Relaxed point defects in HfMgCu2O4 (P2/m)

Each is one defect in a periodic cell, named by the atoms that it adds and removes. Nearby atoms may have rearranged, and its site needn't be the most stable one. Unless it was free, the lattice is the bulk crystal's, which may come from another functional.

Mg in place of one O atom (Cu18Hf9Mg10O35, charge -3, atomic moments summing to 0.7 μB), relaxed in r2SCAN:
72
Lattice="0 9.6296 0 7.2517 3.2099 -5.703 -9.0802 3.2099 -5.7173" pbc="T T T"
Hf -1.861 12.811 -11.379
Hf -1.817 9.597 -11.266
O -2.75 7.963 -10.504
O -2.764 14.41 -10.494
O -2.718 11.226 -10.281
O -0.058 9.746 -10.138
Mg 0.97 8.034 -9.577
Cu 2.078 5.683 -8.712
Cu -0.381 6.108 -8.684
Cu -2.649 4.904 -8.586
Cu -2.547 7.404 -8.647
Cu -0.129 12.852 -8.583
Cu -5.49 12.519 -8.53
Cu -2.732 11.369 -8.435
Cu -0.071 10.031 -8.309
O -5.442 6.655 -6.994
O 2.63 4.796 -6.893
Mg -6.086 4.803 -6.794
O -2.705 8.116 -6.813
O -5.397 9.537 -6.774
O -0.048 12.837 -6.762
O -2.809 4.599 -6.696
O -0.125 6.363 -6.687
O 5.518 6.442 -6.658
O 5.474 9.549 -6.749
O 2.631 11.112 -6.72
O -5.418 12.574 -6.678
O 5.396 12.786 -6.739
O -2.798 11.285 -6.6
O -7.99 4.897 -6.47
O 2.648 8.193 -6.541
O 0.041 9.684 -6.52
Hf -3.58 6.403 -6.044
Hf 1.76 6.431 -5.934
Hf 1.811 12.835 -5.87
Mg 4.49 4.826 -5.797
Mg -0.937 4.764 -5.676
Mg -6.337 7.981 -5.715
Mg -0.929 7.981 -5.666
Hf -3.615 9.602 -5.693
Mg -6.298 11.01 -5.717
Mg 4.487 11.181 -5.746
Mg 4.493 8.014 -5.636
Mg -0.935 11.272 -5.631
Hf -3.747 3.217 -5.316
Hf 1.726 9.612 -5.303
O -4.858 4.996 -5.184
O 3.599 3.223 -4.861
O 3.538 6.368 -4.751
O 0.968 4.797 -4.73
O -2.011 6.334 -4.731
O 0.873 7.823 -4.657
O -4.479 7.901 -4.739
O -7.281 9.503 -4.701
O -1.865 9.565 -4.674
O -1.803 3.189 -4.644
O 3.681 9.642 -4.616
O -4.547 11.05 -4.607
O 0.944 11.463 -4.643
Cu 3.786 3.472 -3.081
Cu 0.891 4.753 -2.876
Cu -2.013 6.22 -2.882
Cu 3.574 6.35 -2.907
Cu -4.555 7.751 -2.875
Cu -1.474 9.57 -2.866
Cu -1.787 3.296 -2.8
Cu 0.933 8.513 -2.804
Cu 0.7 10.799 -2.82
Cu -3.974 4.463 -2.638
O 0.842 4.735 -1.006
O 0.976 7.902 -0.887
Hf -0.031 9.612 -0.277

Hf in place of one O atom (Cu18Hf10Mg9O35, charge +2), loosely relaxed in r2SCAN:
72
Lattice="0 9.6296 0 7.2517 3.2099 -5.703 -9.0802 3.2099 -5.7173" pbc="T T T"
Hf -1.836 9.637 -11.388
Hf -1.829 12.821 -11.412
O -2.755 8.043 -10.384
O -2.699 11.237 -10.369
O -2.772 14.423 -10.431
Cu -0.565 6.505 -8.994
Cu -2.711 4.927 -8.6
Cu 0.028 9.57 -8.624
Cu 0.171 12.842 -8.626
Hf 1.95 6.559 -8.456
Cu -2.751 8.005 -8.526
Cu -5.374 9.721 -8.503
Cu -2.879 11.141 -8.521
O 0.392 6.504 -7.062
O 2.65 5.146 -6.902
O 2.643 7.91 -6.882
O -2.774 4.801 -6.759
O -5.332 6.366 -6.829
O 0.05 9.606 -6.782
O 5.494 9.614 -6.795
O -0.055 12.809 -6.779
O 5.482 6.416 -6.742
O -2.802 8.045 -6.665
O 2.731 11.023 -6.73
O -2.877 11.151 -6.663
O -5.538 12.85 -6.675
O 5.396 12.851 -6.72
O -5.33 9.678 -6.648
Hf 1.859 12.814 -6.088
Mg -6.345 4.914 -5.831
Mg -6.346 8.005 -5.822
Mg 4.531 8.012 -5.763
Mg -0.927 8.073 -5.811
Hf -3.651 12.818 -5.826
Hf 7.109 12.85 -5.772
Mg -0.932 4.68 -5.705
Mg 4.495 4.875 -5.727
Hf -3.598 6.422 -5.7
Mg -6.36 11.181 -5.745
Mg -0.931 11.215 -5.744
Mg 4.486 11.17 -5.69
Hf 1.755 9.638 -5.636
Hf 1.781 6.392 -5.425
Hf -3.696 9.623 -5.374
O 3.484 3.268 -4.827
O 0.92 4.706 -4.78
O -7.264 6.42 -4.767
O -1.689 6.377 -4.823
O -7.284 9.603 -4.764
O 0.959 11.287 -4.761
O -1.926 3.18 -4.706
O -4.596 7.871 -4.74
O 0.853 8.016 -4.652
O 3.58 9.524 -4.685
O -1.78 9.625 -4.718
O 3.618 6.447 -4.649
O -4.582 4.697 -4.483
O -4.647 11.592 -4.438
Cu 3.592 3.203 -2.966
Cu 0.958 1.641 -2.893
Cu -1.801 3.209 -2.876
Cu 0.859 4.67 -2.92
Cu -1.723 6.405 -2.949
Cu -4.48 8.102 -2.88
Cu -1.965 9.627 -2.874
Cu -4.096 5.735 -2.836
Cu 0.917 8.105 -2.806
Cu 3.537 9.548 -2.829
Cu -4.417 10.417 -2.836
O 0.851 4.796 -1.073
O 0.867 1.559 -1.013
O 0.897 8.092 -0.957

Hf in place of one O atom (Cu18Hf10Mg9O35, charge +4), loosely relaxed in r2SCAN:
72
Lattice="0 9.6296 0 7.2517 3.2099 -5.703 -9.0802 3.2099 -5.7173" pbc="T T T"
O -2.754 8.031 -10.416
O -2.723 11.235 -10.408
O -2.783 14.439 -10.427
Cu -0.587 6.449 -9.016
Cu -2.749 4.904 -8.586
Cu -2.746 7.938 -8.577
Cu -0.045 9.618 -8.629
Cu -2.797 11.23 -8.569
Cu -0.072 12.839 -8.597
Cu -5.475 9.682 -8.547
Hf 1.903 6.437 -8.448
O 0.379 6.464 -7.055
O 2.586 4.988 -6.911
O 2.607 7.87 -6.911
O 0.004 9.631 -6.792
O 5.461 9.639 -6.806
O 2.693 11.223 -6.768
O -0.028 12.836 -6.762
O 5.381 12.838 -6.765
O -2.811 4.821 -6.728
O -5.329 6.402 -6.749
O 5.449 6.408 -6.749
O -2.8 8.011 -6.717
O -5.397 9.656 -6.702
O -2.839 11.207 -6.721
O -5.531 12.836 -6.666
Mg -6.36 4.906 -5.816
Mg -6.374 8.021 -5.758
Mg -0.912 8.071 -5.811
Hf 1.776 9.631 -5.78
Hf -3.666 12.825 -5.798
Hf 1.779 12.834 -5.805
Hf 7.107 12.845 -5.786
Mg -0.957 4.719 -5.724
Mg 4.501 4.865 -5.7
Hf 7.238 6.424 -5.709
Mg 4.538 8.008 -5.725
Hf -3.639 9.594 -5.697
Hf 7.235 9.623 -5.691
Mg -6.371 11.16 -5.736
Mg -0.931 11.234 -5.728
Mg 4.474 11.202 -5.68
Hf -3.628 6.413 -5.641
Hf 1.765 6.428 -5.419
O -7.288 6.423 -4.762
O -1.704 6.422 -4.807
O -1.924 3.186 -4.706
O 3.519 3.284 -4.748
O 0.868 4.768 -4.716
O 3.602 6.438 -4.684
O -4.539 8.014 -4.683
O 0.876 8.075 -4.685
O -7.31 9.612 -4.727
O -1.827 9.62 -4.72
O 3.532 9.553 -4.725
O 0.956 11.238 -4.74
O -4.574 4.673 -4.454
O -4.622 11.435 -4.432
Cu -1.898 3.201 -2.873
Cu 3.638 3.234 -2.891
Cu 0.868 4.814 -2.873
Cu -1.662 6.473 -2.945
Cu -4.522 8.016 -2.876
Cu -1.737 9.569 -2.9
Cu 0.97 11.161 -2.876
Cu -3.811 5.488 -2.812
Cu 0.933 8.132 -2.825
Cu 3.516 9.564 -2.844
Cu -3.898 10.543 -2.832
O 0.874 1.546 -1.013
O 0.846 4.818 -1.049
O 0.888 8.085 -0.97

Hf in place of one O atom (Cu18Hf10Mg9O35, charge +6), loosely relaxed in r2SCAN:
72
Lattice="0 9.6296 0 7.2517 3.2099 -5.703 -9.0802 3.2099 -5.7173" pbc="T T T"
Hf -1.839 9.638 -11.359
Hf -1.839 12.849 -11.404
O -2.684 7.909 -10.48
O -2.716 11.263 -10.389
O -2.75 14.54 -10.444
Cu -2.688 7.683 -8.665
Cu 0.04 9.607 -8.661
Cu -5.359 6.501 -8.637
Cu -2.876 11.31 -8.567
Cu -0.134 12.945 -8.562
Cu -2.97 14.447 -8.586
Cu -5.47 9.67 -8.529
Hf 2.071 6.6 -8.367
Cu -0.826 5.74 -8.229
O 0.444 6.652 -7.185
O 2.593 5.062 -6.908
O 5.253 12.845 -6.904
O -5.231 6.47 -6.777
O -2.666 7.796 -6.832
O 2.717 7.926 -6.825
O 0.037 9.643 -6.827
O 5.48 9.686 -6.802
O 2.679 11.238 -6.812
O -2.88 4.745 -6.686
O 5.466 6.406 -6.691
O -5.405 9.644 -6.695
O -2.887 11.244 -6.727
O -0.078 12.896 -6.73
O -5.581 12.867 -6.649
Mg -6.382 5.017 -6.135
Hf -3.507 9.401 -6.046
Mg -0.838 8.017 -5.876
Hf 1.79 12.86 -5.859
Hf 1.779 9.668 -5.762
Mg -6.343 11.118 -5.781
Mg -0.949 11.215 -5.754
Mg 4.482 4.882 -5.703
Mg -6.338 8.035 -5.71
Mg 4.546 8.038 -5.69
Mg 4.446 11.214 -5.671
Hf -3.738 12.78 -5.712
Mg -1.003 4.584 -5.476
Hf -3.604 6.333 -5.53
Hf 1.814 6.426 -5.375
O 3.513 3.303 -4.772
O -7.225 6.342 -4.796
O -1.645 6.387 -4.806
O -1.873 9.572 -4.846
O 0.941 11.282 -4.783
O 0.895 4.778 -4.691
O -4.432 8.072 -4.744
O 0.887 8.079 -4.703
O 3.547 9.608 -4.703
O -7.315 9.676 -4.683
O -1.997 3.072 -4.62
O 3.625 6.446 -4.647
O -4.489 4.763 -4.326
O -4.932 11.721 -4.28
Cu -1.853 9.539 -3.033
Cu -4.013 10.553 -2.973
Cu -1.557 6.533 -2.943
Cu -4.448 8.074 -2.925
Cu 0.896 11.198 -2.94
Cu -1.954 3.115 -2.798
Cu 0.925 4.852 -2.835
Cu 0.922 8.092 -2.844
Cu 3.541 9.625 -2.834
Cu -3.697 5.651 -2.682
O 0.824 1.582 -1.092
O 0.867 4.821 -0.999
O 0.914 8.087 -0.985
Hf -0.274 9.635 -0.349

Hf in place of one O atom (Cu18Hf10Mg9O35, charge -2), loosely relaxed in r2SCAN:
72
Lattice="0 9.6296 0 7.2517 3.2099 -5.703 -9.0802 3.2099 -5.7173" pbc="T T T"
Hf -1.883 6.434 -11.032
O -2.712 11.26 -10.485
O -2.785 8.186 -10.376
O -2.797 14.277 -10.437
Cu -5.27 12.738 -8.679
Cu 0.179 9.514 -8.644
Cu -2.834 11.459 -8.633
Cu -0.008 12.963 -8.572
Cu -2.664 4.952 -8.536
Cu -0.575 6.218 -8.495
Cu -5.278 6.412 -8.486
Cu -2.626 7.438 -8.455
Cu 2.623 11.465 -8.508
O -5.463 12.85 -6.854
O 5.436 6.423 -6.843
O 2.676 8.035 -6.849
O 0.04 9.567 -6.778
O 5.424 9.609 -6.769
O -5.398 9.698 -6.774
O -2.677 11.027 -6.814
O 2.782 4.531 -6.655
O -0.029 6.407 -6.672
O 2.648 11.233 -6.667
O 0.076 12.828 -6.719
O -2.833 4.988 -6.618
O -5.344 6.442 -6.648
O -2.85 8.027 -6.555
O 5.525 12.823 -6.58
Hf -3.54 12.859 -6.179
Mg -6.426 4.885 -6.083
Hf 1.859 6.318 -6.061
Mg -6.362 11.231 -5.866
Mg 4.516 7.991 -5.773
Mg -0.905 11.175 -5.771
Mg -0.917 4.831 -5.672
Mg -0.926 7.998 -5.714
Mg -6.376 8.063 -5.738
Hf 1.79 9.53 -5.698
Mg 4.514 11.204 -5.726
Mg 4.53 4.768 -5.647
Hf -3.623 9.65 -5.626
Hf 1.785 3.141 -5.523
Hf -3.684 6.428 -5.371
O -1.88 3.151 -4.842
O -7.335 6.424 -4.785
O 3.542 6.406 -4.782
O 3.612 9.571 -4.779
O -6.991 3.329 -4.692
O 0.956 4.844 -4.72
O -1.754 6.448 -4.681
O 0.981 7.939 -4.71
O -4.671 8.171 -4.654
O -7.329 9.693 -4.731
O -4.55 11.458 -4.678
O 3.611 3.128 -4.58
O -1.824 9.653 -4.614
O 0.87 11.115 -4.64
Hf -5.271 3.688 -3.724
Cu -1.932 3.151 -2.99
Cu 0.954 5.005 -2.901
Cu -4.248 5.824 -2.851
Cu -1.788 6.411 -2.873
Cu 3.564 6.487 -2.922
Cu 0.911 8.002 -2.847
Cu -4.395 10.975 -2.819
Cu 0.673 11.011 -2.814
Cu -1.833 9.689 -2.747
O 0.905 4.819 -1.082
O 0.776 1.515 -0.982
O 0.862 8.149 -0.972
Hf -0.006 6.452 -0.116
Hf -0.057 3.207 -0.044

Hf in place of one O atom (Cu18Hf10Mg9O35, charge -4), loosely relaxed in r2SCAN:
72
Lattice="0 9.6296 0 7.2517 3.2099 -5.703 -9.0802 3.2099 -5.7173" pbc="T T T"
Hf -1.985 6.386 -11.116
O -2.737 11.183 -10.457
O -2.882 14.246 -10.455
O -2.814 8.149 -10.428
Cu 0.086 6.401 -8.903
Cu -1.95 5.211 -8.69
Hf 2.5 7.395 -8.655
Cu 0.349 8.871 -8.654
Cu 2.069 4.829 -8.59
Cu 2.594 9.902 -8.615
Cu -2.769 11.071 -8.628
Cu 0.076 13.173 -8.617
Cu -1.979 7.591 -8.546
Cu -5.462 9.679 -8.422
O -2.717 4.736 -6.926
O -5.466 6.38 -6.833
O 5.401 6.399 -6.811
O 5.374 9.522 -6.805
O -2.734 11.033 -6.805
O 2.749 11.16 -6.776
O -2.76 8.128 -6.731
O -0.085 9.569 -6.677
O -5.556 12.789 -6.747
O -0.126 12.75 -6.714
O 2.685 4.992 -6.61
O 2.685 7.725 -6.634
O -5.421 9.604 -6.587
O 5.436 12.809 -6.599
O 0.102 6.404 -6.503
Hf -3.593 12.742 -6.077
Hf 1.799 12.824 -6.086
Hf -3.562 6.404 -6.043
Hf 1.775 9.547 -5.983
Mg -0.927 4.754 -5.758
Mg 4.466 4.825 -5.662
Mg -6.34 4.861 -5.747
Mg 4.491 7.95 -5.662
Mg -6.392 7.972 -5.707
Mg -0.907 8 -5.677
Mg -0.885 11.161 -5.669
Mg 4.432 11.16 -5.662
Hf -3.649 9.586 -5.474
Mg -6.336 11.139 -5.54
Hf 1.725 6.336 -5.356
O -4.403 4.699 -4.898
O -1.943 3.173 -4.777
O 3.479 3.183 -4.767
O -1.945 6.335 -4.769
O -7.364 6.445 -4.831
O -4.492 7.794 -4.753
O -7.435 9.479 -4.787
O 0.989 11.179 -4.764
O -4.357 11.403 -4.781
O 0.872 4.585 -4.698
O 3.515 9.53 -4.729
O 0.943 8.096 -4.554
O -1.819 9.596 -4.585
O 3.649 6.404 -4.524
Cu -4.807 8.985 -3.053
Cu -1.921 3.227 -2.94
Cu 3.431 3.155 -2.945
Cu 0.869 4.518 -2.899
Cu -2.053 6.258 -2.927
Cu 3.433 9.516 -2.885
Cu 1.004 11.107 -2.879
Cu 1.017 8.256 -2.711
Cu -1.861 9.601 -2.742
O 0.818 4.784 -1.118
O 0.867 1.425 -0.962
O 0.898 8.146 -0.846
Hf -0.016 3.142 -0.079
Hf -0.066 6.403 -0.078

Hf in place of one O atom (Cu18Hf10Mg9O35, charge +3, atomic moments summing to 0.7 μB), loosely relaxed in r2SCAN:
72
Lattice="0 9.6296 0 7.2517 3.2099 -5.703 -9.0802 3.2099 -5.7173" pbc="T T T"
Hf -1.833 9.632 -11.411
O -2.748 8.036 -10.392
O -2.713 11.233 -10.405
O -2.769 14.441 -10.398
Cu -0.567 6.445 -9.002
Cu -2.767 4.969 -8.555
Cu -5.393 6.448 -8.572
Cu 0.012 9.591 -8.633
Cu -2.839 11.217 -8.574
Cu 0.043 12.865 -8.602
Hf 1.933 6.432 -8.508
Cu -2.768 7.905 -8.54
O 0.399 6.46 -7.081
O 2.619 4.999 -6.903
O 2.63 7.845 -6.912
O 5.479 6.405 -6.756
O 0.005 9.627 -6.796
O 5.489 9.646 -6.773
O -0.02 12.84 -6.763
O -2.824 4.857 -6.695
O -5.286 6.393 -6.706
O -2.804 8.002 -6.671
O -5.388 9.671 -6.73
O -2.831 11.208 -6.732
O 2.732 11.224 -6.743
O -5.532 12.825 -6.696
O 5.379 12.851 -6.739
Mg -6.352 4.894 -5.838
Mg -6.357 8.022 -5.781
Mg 4.542 8.009 -5.772
Mg -0.919 8.084 -5.802
Hf 1.796 9.63 -5.815
Mg -6.37 11.162 -5.76
Hf -3.659 12.835 -5.828
Hf 1.811 12.84 -5.836
Hf 7.106 12.845 -5.771
Mg -0.948 4.721 -5.727
Mg 4.5 4.87 -5.715
Hf -3.639 9.604 -5.679
Hf 7.241 9.627 -5.694
Mg -0.917 11.238 -5.725
Mg 4.487 11.196 -5.652
Hf -3.62 6.418 -5.476
Hf 1.766 6.427 -5.447
O -7.268 6.412 -4.768
O -1.647 6.422 -4.818
O 0.97 11.231 -4.756
O -1.926 3.193 -4.717
O 3.519 3.287 -4.716
O 0.884 4.764 -4.725
O 3.609 6.443 -4.706
O -4.584 8.079 -4.696
O 0.892 8.083 -4.699
O 3.539 9.541 -4.736
O -7.291 9.621 -4.734
O -1.825 9.653 -4.713
O -4.64 4.551 -4.457
O -4.621 11.426 -4.463
Cu -1.836 3.21 -2.885
Cu 0.853 4.812 -2.879
Cu -1.733 6.454 -2.935
Cu 3.627 6.49 -2.854
Cu -4.473 7.988 -2.873
Cu 3.519 9.54 -2.863
Cu -1.846 9.63 -2.884
Cu 0.952 11.155 -2.889
Cu -4.019 5.617 -2.826
Cu 0.931 8.127 -2.837
Cu -4.238 10.369 -2.84
O 0.871 1.541 -1.015
O 0.859 4.814 -1.046
O 0.88 8.092 -0.977

Hf in place of one O atom (Cu18Hf10Mg9O35, charge +1, atomic moments summing to 0.7 μB), loosely relaxed in r2SCAN:
72
Lattice="0 9.6296 0 7.2517 3.2099 -5.703 -9.0802 3.2099 -5.7173" pbc="T T T"
O -2.818 8.147 -10.428
O -2.701 11.219 -10.392
O -2.823 14.334 -10.43
Cu -0.481 6.629 -8.976
Cu -2.544 5.35 -8.618
Cu -2.669 7.917 -8.552
Cu -0.007 9.545 -8.621
Cu 0.203 12.799 -8.625
Hf 2.021 6.593 -8.513
Cu -5.38 9.718 -8.486
Cu -2.873 11.069 -8.534
O 0.449 6.528 -7.08
O 2.665 5.119 -6.884
O 2.668 7.938 -6.865
O -2.79 4.734 -6.791
O -5.388 6.351 -6.839
O 5.444 6.442 -6.777
O 0.047 9.598 -6.77
O -0.049 12.784 -6.778
O -2.802 8.115 -6.664
O 2.71 11.008 -6.725
O -2.885 11.119 -6.664
O -5.546 12.838 -6.67
O 5.415 12.845 -6.671
O -5.334 9.664 -6.617
Hf 1.862 12.814 -6.09
Hf -3.578 6.426 -5.873
Mg -6.363 4.887 -5.772
Mg -6.358 7.992 -5.788
Mg 4.52 8.012 -5.754
Mg -0.925 8.073 -5.795
Hf -3.654 12.803 -5.848
Mg -0.951 4.649 -5.715
Mg 4.486 4.883 -5.742
Hf 7.235 9.619 -5.699
Mg -6.371 11.182 -5.73
Mg -0.938 11.199 -5.74
Mg 4.483 11.157 -5.715
Hf 7.082 3.212 -5.583
Hf 1.752 9.631 -5.611
Hf 1.773 6.392 -5.454
Hf -3.698 9.59 -5.343
O -1.71 6.364 -4.867
O 3.476 3.26 -4.826
O 0.901 4.708 -4.796
O -7.301 6.428 -4.766
O -7.296 9.593 -4.76
O -1.919 3.15 -4.726
O -4.562 7.784 -4.744
O 3.576 9.523 -4.677
O -1.778 9.617 -4.684
O 0.952 11.278 -4.735
O 3.6 6.452 -4.636
O 0.848 8.006 -4.627
O -4.535 4.715 -4.498
O -4.648 11.608 -4.423
Cu 3.591 3.196 -2.974
Cu -1.707 6.384 -2.987
Cu -1.83 3.212 -2.9
Cu 0.851 4.684 -2.941
Cu -4.519 8.139 -2.885
Cu 0.945 11.201 -2.862
Cu -4.088 5.759 -2.833
Cu 0.918 8.165 -2.77
Cu 3.484 9.533 -2.822
Cu -1.931 9.615 -2.83
Cu -4.383 10.43 -2.823
O 0.86 4.811 -1.102
O -1.763 6.387 -1.13
O 0.854 1.505 -0.979
O 0.88 8.133 -0.909
Hf -0.015 3.21 -0.053

Hf in place of one O atom (Cu18Hf10Mg9O35, charge +5, atomic moments summing to 0.7 μB), loosely relaxed in r2SCAN:
72
Lattice="0 9.6296 0 7.2517 3.2099 -5.703 -9.0802 3.2099 -5.7173" pbc="T T T"
Hf -1.838 9.642 -11.408
Hf -1.844 12.841 -11.402
O -2.74 7.988 -10.466
O -2.718 11.244 -10.398
O -2.782 14.478 -10.423
Cu -0.695 6.131 -8.684
Cu -2.717 7.775 -8.651
Cu -2.846 4.841 -8.564
Cu 0.003 9.562 -8.644
Cu -2.87 11.277 -8.57
Cu -0.121 12.989 -8.588
Cu -5.443 9.689 -8.538
Hf 1.917 6.509 -8.388
O 0.355 6.51 -7.02
O 2.578 5.036 -6.909
O 2.632 7.887 -6.863
O -5.273 6.455 -6.763
O -2.695 7.841 -6.811
O 0.011 9.613 -6.809
O 5.467 9.656 -6.793
O 2.684 11.227 -6.799
O 5.341 12.828 -6.84
O -0.047 12.875 -6.76
O -2.857 4.775 -6.688
O 5.46 6.416 -6.731
O -5.397 9.661 -6.694
O -2.862 11.241 -6.724
O -5.547 12.849 -6.654
Mg -6.357 4.971 -5.99
Hf -3.518 9.437 -5.983
Mg -0.855 7.998 -5.842
Hf 1.774 9.649 -5.773
Hf 1.782 12.846 -5.838
Mg -0.979 4.676 -5.651
Mg 4.485 4.882 -5.724
Mg -6.348 8.041 -5.717
Mg 4.538 8.021 -5.714
Mg -6.346 11.14 -5.746
Mg -0.938 11.232 -5.742
Mg 4.453 11.203 -5.67
Hf -3.704 12.792 -5.712
Hf -3.627 6.345 -5.547
Hf 1.786 6.423 -5.368
O 3.521 3.297 -4.77
O -7.256 6.379 -4.777
O -1.689 6.399 -4.787
O -1.868 9.591 -4.795
O 0.944 11.258 -4.764
O -1.938 3.142 -4.674
O 0.884 4.76 -4.695
O 3.623 6.444 -4.665
O -4.452 8.073 -4.73
O 0.886 8.083 -4.676
O 3.534 9.574 -4.714
O -7.31 9.655 -4.707
O -4.564 4.747 -4.405
O -4.821 11.659 -4.29
Cu -1.777 9.539 -2.977
Cu 3.685 3.284 -2.909
Cu 0.896 4.816 -2.85
Cu -1.638 6.49 -2.93
Cu -4.431 8.063 -2.911
Cu -3.895 10.583 -2.926
Cu 0.926 11.168 -2.906
Cu -1.907 3.162 -2.848
Cu 0.929 8.135 -2.82
Cu 3.529 9.583 -2.835
Cu -3.795 5.561 -2.743
O 0.857 1.553 -1.044
O 0.865 4.827 -1.021
O 0.903 8.089 -0.965
Hf -0.214 9.63 -0.194

Hf in place of one O atom (Cu18Hf10Mg9O35, charge -1, atomic moments summing to 0.7 μB), loosely relaxed in r2SCAN:
72
Lattice="0 9.6296 0 7.2517 3.2099 -5.703 -9.0802 3.2099 -5.7173" pbc="T T T"
Hf -1.911 6.436 -11.086
O -2.758 8.237 -10.448
O -2.657 11.231 -10.408
O -2.779 14.268 -10.422
O 0.158 6.441 -10.061
Cu -3.043 5.411 -8.669
Hf 1.612 6.482 -8.572
Cu -3.031 7.826 -8.568
Cu 0.237 9.499 -8.629
Cu -5.465 12.776 -8.551
Cu 0.336 12.784 -8.632
Cu -2.877 11.13 -8.533
Cu -5.276 9.712 -8.435
Cu -1.054 6.568 -8.346
O -5.427 6.401 -6.866
O 0.289 6.388 -6.948
O -2.784 4.703 -6.77
O 2.667 5.086 -6.813
O 5.456 6.461 -6.791
O -0.017 12.779 -6.786
O 2.589 7.832 -6.715
O 0.048 9.605 -6.75
O 2.773 11.019 -6.748
O -5.444 12.886 -6.679
O -2.739 8.393 -6.637
O -5.33 9.732 -6.572
O -2.865 11.192 -6.638
O 5.558 12.84 -6.591
Hf -3.465 6.547 -6.188
Hf 1.877 12.8 -6.061
Mg -0.895 4.746 -5.78
Mg -6.357 4.887 -5.833
Mg 4.544 4.87 -5.778
Mg -6.327 8.017 -5.763
Mg 4.544 8.006 -5.786
Hf 1.836 9.559 -5.753
Mg 4.544 11.16 -5.754
Mg -0.928 8.177 -5.659
Mg -0.878 11.227 -5.723
Mg -6.366 11.27 -5.701
Hf -3.584 12.848 -5.744
Hf 1.85 6.393 -5.392
Hf -3.683 9.644 -5.302
O -1.755 6.448 -4.922
O 3.537 3.253 -4.847
O 0.923 4.68 -4.781
O -7.286 6.436 -4.786
O -4.496 7.769 -4.824
O -7.29 9.609 -4.761
O -1.8 3.21 -4.73
O 3.62 9.524 -4.689
O 1.02 11.23 -4.749
O 3.667 6.411 -4.572
O 0.881 8.031 -4.588
O -1.755 9.732 -4.596
O -4.6 11.642 -4.386
Cu -4.591 5.478 -3.759
Cu 3.663 3.237 -3
Cu -1.855 6.375 -3.038
Cu -1.709 3.266 -2.911
Cu 0.835 4.627 -2.947
Cu -4.514 8.036 -2.941
Cu 0.928 11.164 -2.872
Cu -4.416 10.395 -2.785
Cu 0.889 8.224 -2.74
Cu -1.861 9.68 -2.744
O -1.756 6.372 -1.166
O 0.915 4.834 -1.124
O 0.87 1.491 -0.976
O 0.889 8.173 -0.885
Hf 0.026 3.218 -0.104
Hf 0.012 6.417 -0.054

Hf in place of one O atom (Cu18Hf10Mg9O35, charge -3, atomic moments summing to 0.7 μB), relaxed in r2SCAN:
72
Lattice="0 9.6296 0 7.2517 3.2099 -5.703 -9.0802 3.2099 -5.7173" pbc="T T T"
Hf -1.986 6.393 -11.127
O -2.809 8.158 -10.43
O -2.709 11.173 -10.428
O -2.841 14.24 -10.418
Cu 0.014 6.447 -8.788
Cu -2.103 5.321 -8.661
Hf 2.451 7.396 -8.671
Cu 0.187 9.037 -8.621
Cu -2.782 11.01 -8.588
Cu 0.125 12.927 -8.605
Cu 2.176 14.338 -8.577
Cu -2.12 7.658 -8.52
Cu -5.43 9.664 -8.438
O -2.717 4.671 -6.926
O -5.466 6.357 -6.858
O 5.414 6.4 -6.808
O 5.428 9.528 -6.806
O -2.763 11.03 -6.753
O -5.568 12.784 -6.787
O 2.679 7.74 -6.665
O -2.758 8.191 -6.691
O -0.083 9.561 -6.717
O 2.772 11.195 -6.712
O -0.084 12.769 -6.739
O 2.631 4.985 -6.619
O 0.102 6.409 -6.562
O -5.387 9.597 -6.602
O 5.453 12.805 -6.589
Hf -3.532 6.422 -6.141
Hf -3.616 12.725 -6.051
Hf 1.8 9.555 -6.036
Hf 1.8 12.818 -5.957
Mg -6.331 4.847 -5.831
Mg -0.947 4.749 -5.749
Mg 4.464 4.841 -5.687
Mg -6.368 7.957 -5.734
Mg -0.922 8.016 -5.671
Mg 4.502 7.95 -5.667
Mg -6.34 11.145 -5.684
Mg -0.909 11.154 -5.691
Mg 4.463 11.155 -5.637
Hf 1.712 6.361 -5.362
Hf -3.69 9.565 -5.334
O -4.447 4.7 -4.891
O -1.949 3.157 -4.774
O 3.516 3.214 -4.758
O -1.962 6.33 -4.798
O -7.335 6.377 -4.818
O -4.527 7.727 -4.837
O -7.361 9.532 -4.754
O 3.517 9.524 -4.76
O 0.972 11.177 -4.772
O -4.489 11.425 -4.755
O 0.847 4.622 -4.666
O 3.634 6.405 -4.551
O 0.934 8.118 -4.593
O -1.783 9.612 -4.596
Cu -4.822 6.7 -3.176
Cu 3.495 3.174 -2.951
Cu -1.938 3.221 -2.939
Cu 0.881 4.591 -2.865
Cu -2.07 6.284 -2.94
Cu 3.419 9.515 -2.92
Cu 0.967 11.06 -2.888
Cu 0.979 8.267 -2.74
Cu -4.286 8.939 -2.742
Cu -1.834 9.605 -2.747
O 0.866 4.786 -1.073
O 0.857 1.422 -0.972
O 0.881 8.128 -0.866
Hf -0.015 3.142 -0.08
Hf -0.051 6.392 -0.05
